Relaxed crystal structures

Li2B6O9F2 (Cc), relaxed in r2SCAN:
{"group": "Cc", "cell": {"a": 4.819, "b": 16.187, "c": 10.028, "beta": 91.96}, "sites": [["Li", "4a", 0, 0.0364, 0], ["Li", "4a", 0.081, 0.2544, 0.17], ["B", "4a", -0.007, 0.0951, 0.7069], ["B", "4a", 0.0392, 0.3682, 0.6027], ["B", "4a", 0.2293, 0.2572, 0.4609], ["B", "4a", 0.245, 0.4663, 0.7651], ["B", "4a", 0.3431, 0.1634, 0.8753], ["B", "4a", 0.4834, 0.1479, 0.3419], ["O", "4a", 0.0228, 0.2688, 0.3653], ["O", "4a", 0.1544, 0.4179, 0.868], ["O", "4a", 0.1827, 0.1527, 0.766], ["O", "4a", 0.1919, 0.4441, 0.6355], ["O", "4a", 0.2518, 0.3058, 0.57], ["O", "4a", 0.342, 0.1174, 0.9892], ["O", "4a", 0.3827, 0.1638, 0.2156], ["O", "4a", 0.3952, 0.4655, 0.3027], ["O", "4a", 0.4247, 0.1974, 0.4483], ["F", "4a", 0.1224, 0.0539, 0.6], ["F", "4a", 0.2656, 0.3594, 0.152]]}

Li2O (Fm-3m), relaxed in r2SCAN:
{"group": "Fm-3m", "cell": {"a": 4.573}, "sites": [["O", "4a", 0, 0, 0], ["Li", "8c", 0.25, 0.25, 0.25]]}

B2O3 (Cmcm), relaxed in r2SCAN:
{"group": "Cmcm", "cell": {"a": 7.58, "b": 4.37, "c": 6.022}, "sites": [["B", "8g", 0.1658, 0.186, 0.25], ["O", "4c", 0, 0.3052, 0.25], ["O", "8g", 0.3097, 0.3752, 0.25]]}

Li2O (Pnma), relaxed in r2SCAN:
{"group": "Pnma", "cell": {"a": 5.054, "b": 3.09, "c": 5.813}, "sites": [["O", "4c", 0.2459, 0.25, 0.0995], ["Li", "4c", 0.359, 0.25, 0.42], ["Li", "4c", 0.0109, 0.75, 0.341]]}

Li7O3F (P-3m1), relaxed in r2SCAN:
{"group": "P-3m1", "cell": {"a": 3.233, "c": 20.081}, "sites": [["O", "2d", "1/3", "2/3", 0.0657], ["O", "2c", 0, 0, 0.1972], ["O", "2d", "1/3", "2/3", 0.671], ["F", "2d", "1/3", "2/3", 0.4508], ["Li", "2d", "1/3", "2/3", 0.9671], ["Li", "2d", "1/3", "2/3", 0.1643], ["Li", "2c", 0, 0, 0.0986], ["Li", "2c", 0, 0, 0.2958], ["Li", "2d", "1/3", "2/3", 0.7699], ["Li", "2d", "1/3", "2/3", 0.5534], ["Li", "2d", "1/3", "2/3", 0.3585]]}

BOF (Pca21), relaxed in r2SCAN:
{"group": "Pca2_1", "cell": {"a": 4.626, "b": 5.999, "c": 4.136}, "sites": [["B", "4a", 0.9071, 0.8916, 0.4335], ["O", "4a", 0.1204, 0.0526, 0.5843], ["F", "4a", 0.983, 0.6811, 0.4898]]}

LiBO2 (P21/c), relaxed in r2SCAN:
{"group": "P2_1/c", "cell": {"a": 5.813, "b": 4.355, "c": 6.417, "beta": 114.74}, "sites": [["Li", "4e", 0.4348, 0.2121, 0.3457], ["B", "4e", 0.125, 0.6757, 0.273], ["O", "4e", 0.0851, 0.3561, 0.2588], ["O", "4e", 0.3562, 0.7762, 0.3185]]}
